Relaxed point defects in Cu2HgSnSe2S2 (C2)

Each is one defect in a periodic cell, named by the atoms that it adds and removes. Nearby atoms may have rearranged, and its site needn't be the most stable one. Unless it was free, the lattice is the bulk crystal's, which may come from another functional.

One interstitial Pd atom (Cu12Hg6PdS12Se12Sn6, charge +2), relaxed in r2SCAN:
49
Lattice="3.6998 -8.5722 5.1185 3.6998 8.5722 5.1185 -5.1469 0 10.2438" pbc="T T T"
S 0.744 1.361 2.086
Cu 1.364 -2.908 3.679
Cu 1.27 2.853 3.741
Se -0.24 -1.265 4.527
Hg 3.504 -6.044 5.159
Hg 3.701 5.636 5.152
Se 1.618 -4.256 5.697
Se 1.675 1.531 5.743
Cu -0.009 0.04 6.61
S 4.44 -1.51 7.137
S -1.835 1.294 7.127
S 4.461 4.231 7.173
Sn 2.416 -8.532 7.68
Sn 2.446 -2.857 7.683
Sn -3.851 0.002 7.712
Sn 2.454 2.929 7.753
S 0.326 4.166 8.137
S 0.47 -1.491 8.213
Cu 4.971 -0.06 8.797
Cu -1.41 2.718 8.789
Cu -1.248 -2.843 8.868
Se 3.248 -4.239 9.683
Se -3.025 -1.406 9.683
Se 3.265 1.432 9.674
Pd -0.781 4.866 10.092
Hg 1.149 -5.773 10.256
Hg 1.145 -0.057 10.265
Hg 1.609 5.866 10.507
Se -0.946 -4.249 10.827
Se 5.306 -1.393 10.833
Se -0.986 1.423 10.818
Cu 3.55 -2.874 11.682
Cu -2.724 -0.04 11.677
Cu 3.627 2.787 11.656
S 1.858 -1.488 12.302
S 1.993 4.177 12.393
Sn -0.157 2.995 12.695
Sn -0.157 -2.812 12.779
S -2.127 -1.47 13.336
S -2.187 4.246 13.335
S 4.13 1.362 13.351
Cu 2.346 0.06 13.904
Se 0.452 -4.363 14.749
Se 0.632 1.548 14.711
Hg -1.389 -0.028 15.36
Se 2.68 -1.314 15.885
Cu 0.988 -2.876 16.742
Cu 0.989 2.85 16.739
S 1.505 1.325 18.355

One interstitial Pd atom (Cu12Hg6PdS12Se12Sn6, charge +4), loosely relaxed in r2SCAN:
49
Lattice="3.6998 -8.5722 5.1185 3.6998 8.5722 5.1185 -5.1469 0 10.2438" pbc="T T T"
S 0.809 1.382 2.06
Cu 1.22 -2.799 3.634
Cu 1.271 2.855 3.699
Se -0.487 -1.334 4.514
Hg 3.245 -5.602 5.01
Hg 3.705 -0.015 5.125
Hg 3.711 5.682 5.168
Se 1.389 -4.108 5.728
Se 1.589 1.485 5.685
Cu -0.148 0.004 6.52
S 4.422 -1.462 7.134
S -1.821 1.416 7.124
S 4.423 4.227 7.161
Sn 2.402 -8.518 7.639
Sn 2.432 -2.795 7.693
Sn 2.419 2.889 7.674
S 0.406 -1.476 8.177
S 0.436 4.251 8.21
Cu -1.294 -2.857 8.805
Cu 4.968 -0.016 8.811
Cu -1.246 2.866 8.804
Se 3.23 -4.24 9.66
Se -3.009 -1.394 9.694
Se 3.233 1.485 9.677
Hg 1.113 -5.771 10.18
Hg 1.35 -0.287 10.186
Hg 1.098 5.712 10.242
Pd -3.145 1.945 10.326
Se -0.986 -4.251 10.787
Se 5.288 -1.386 10.796
Se -0.74 1.442 10.851
Cu 3.571 -2.88 11.665
Cu -2.591 -0.096 11.734
Cu 3.484 2.819 11.7
S 1.879 -1.512 12.347
S 1.836 4.281 12.267
Sn -0.127 -2.887 12.77
Sn -0.131 -8.457 12.878
Sn -0.142 2.969 12.857
S 4.091 1.363 13.308
S -2.123 -1.535 13.374
S -2.173 4.259 13.368
Cu 2.407 -0.003 13.97
Se 0.658 1.487 14.78
Se 0.722 -4.203 14.895
Se 2.746 -1.315 15.989
Cu 0.978 2.856 16.751
Cu 1.05 -2.801 16.867
S 1.47 1.379 18.387

One interstitial Pd atom (Cu12Hg6PdS12Se12Sn6), loosely relaxed in r2SCAN:
49
Lattice="3.6998 -8.5722 5.1185 3.6998 8.5722 5.1185 -5.1469 0 10.2438" pbc="T T T"
S 0.693 1.397 2.027
Cu 1.273 -2.849 3.664
Cu 1.078 2.774 3.763
Se -0.432 -1.316 4.511
Se 1.619 -4.191 5.676
Se 1.598 1.408 5.701
Cu -0.173 -0.006 6.573
S 4.441 -1.536 7.173
S -1.876 1.376 7.169
S 4.409 4.244 7.16
Sn 2.409 -8.516 7.632
Sn 2.432 2.872 7.622
Sn 2.389 -2.782 7.68
S 0.368 4.148 8.075
S 0.378 -1.468 8.216
Cu -1.384 -2.832 8.795
Cu 4.954 -0.022 8.786
Cu -1.333 2.835 8.825
Se 3.21 1.461 9.62
Se 3.125 -4.235 9.661
Se -3.056 -1.3 9.741
Hg 1.271 5.64 9.847
Hg 1.026 -5.779 10.282
Hg 1.08 -0.033 10.255
Se -1.015 -4.192 10.849
Se 5.28 -1.383 10.801
Se -0.989 1.516 10.851
Cu 3.54 -2.864 11.62
Cu 3.735 2.766 11.58
Cu -2.693 0.048 11.757
Pd 0.147 5.616 12.209
S 1.837 -1.491 12.264
S 2.021 4.122 12.354
Sn -0.194 -8.496 12.821
Sn -0.163 -2.804 12.831
Sn -0.181 2.997 12.793
S 4.12 1.371 13.313
S -2.155 -1.466 13.35
S -2.328 4.11 13.46
Cu 2.334 0.077 13.8
Se 0.685 -4.209 14.811
Se 0.635 1.528 14.756
Hg -1.425 -5.731 15.33
Hg -1.439 5.662 15.319
Hg -1.368 -0.068 15.399
Se 2.591 -1.235 15.932
Cu 0.969 2.85 16.791
Cu 1.145 -2.95 16.918
S 1.496 1.404 18.467

One interstitial Pd atom (Cu12Hg6PdS12Se12Sn6, charge +1, atomic moments summing to 0.9 μB), relaxed in r2SCAN:
49
Lattice="3.6998 -8.5722 5.1185 3.6998 8.5722 5.1185 -5.1469 0 10.2438" pbc="T T T"
S 0.752 1.361 2.085
Cu 1.381 -2.904 3.686
Cu 1.278 2.846 3.736
Se -0.232 -1.258 4.519
Hg 3.507 -6.018 5.171
Hg 3.711 5.625 5.156
Se 1.605 -4.246 5.706
Se 1.67 1.511 5.739
Cu -0.036 0.037 6.612
S 4.424 -1.502 7.144
S -1.855 1.299 7.134
S 4.458 4.227 7.187
Sn 2.423 -8.531 7.67
Sn 2.434 -2.835 7.686
Sn -3.865 0.004 7.714
Sn 2.446 2.92 7.735
S 0.337 4.141 8.122
S 0.456 -1.481 8.221
Cu 4.981 -0.056 8.798
Cu -1.403 2.711 8.803
Cu -1.24 -2.852 8.877
Se 3.243 -4.241 9.668
Se -3.026 -1.409 9.68
Se 3.265 1.443 9.667
Pd -0.769 4.879 10.08
Hg 1.143 -5.779 10.253
Hg 1.156 -0.057 10.277
Hg 1.611 5.854 10.456
Se -0.95 -4.252 10.839
Se 5.309 -1.396 10.827
Se -0.984 1.422 10.828
Cu 3.563 -2.884 11.668
Cu -2.725 -0.047 11.672
Cu 3.618 2.784 11.662
S 1.87 -1.5 12.304
S 1.993 4.186 12.396
Sn -0.152 3.007 12.691
Sn -0.146 -2.812 12.783
S -2.114 -1.474 13.327
S 4.137 1.352 13.341
S -2.185 4.24 13.342
Cu 2.351 0.054 13.892
Se 0.641 1.553 14.7
Se 0.447 -4.345 14.765
Hg -1.379 -0.018 15.353
Se 2.647 -1.3 15.905
Cu 0.98 2.842 16.74
Cu 0.969 -2.892 16.762
S 1.509 1.342 18.372

One interstitial Pd atom (Cu12Hg6PdS12Se12Sn6, charge +3, atomic moments summing to 0.9 μB), loosely relaxed in r2SCAN:
49
Lattice="3.6998 -8.5722 5.1185 3.6998 8.5722 5.1185 -5.1469 0 10.2438" pbc="T T T"
S 0.815 1.352 2.076
Cu 1.199 -2.799 3.628
Cu 1.277 2.852 3.687
Se -0.501 -1.324 4.504
Hg 3.257 -5.557 4.927
Hg 3.706 -0.013 5.125
Hg 3.711 5.678 5.144
Se 1.396 -4.103 5.726
Se 1.59 1.489 5.688
Cu -0.142 0.003 6.511
S 4.426 -1.468 7.134
S -1.815 1.412 7.141
S 4.411 4.227 7.159
Sn 2.405 -8.507 7.629
Sn 2.434 -2.791 7.693
Sn 2.412 2.888 7.681
S 0.404 -1.471 8.175
S 0.42 4.237 8.225
Cu -1.285 -2.864 8.804
Cu 4.951 -0.028 8.814
Cu -1.269 2.861 8.837
Se 3.236 -4.234 9.651
Se -3.006 -1.402 9.684
Se 3.236 1.482 9.678
Hg 1.128 -5.772 10.201
Hg 1.351 -0.299 10.205
Hg 1.1 5.713 10.248
Pd -3.175 1.969 10.354
Se -0.975 -4.241 10.797
Se 5.287 -1.393 10.802
Se -0.742 1.411 10.858
Cu 3.582 -2.896 11.674
Cu -2.584 -0.111 11.727
Cu 3.494 2.825 11.701
S 1.836 4.269 12.27
S 1.893 -1.52 12.358
Sn -0.132 -2.862 12.777
Sn -0.141 2.945 12.847
Sn -0.128 -8.437 12.895
S 4.093 1.371 13.313
S -2.166 4.246 13.349
S -2.133 -1.538 13.379
Cu 2.409 -0.001 13.975
Se 0.662 1.492 14.779
Se 0.715 -4.174 14.87
Se 2.761 -1.299 16.007
Cu 0.977 2.867 16.749
Cu 1.058 -2.795 16.856
S 1.451 1.36 18.37
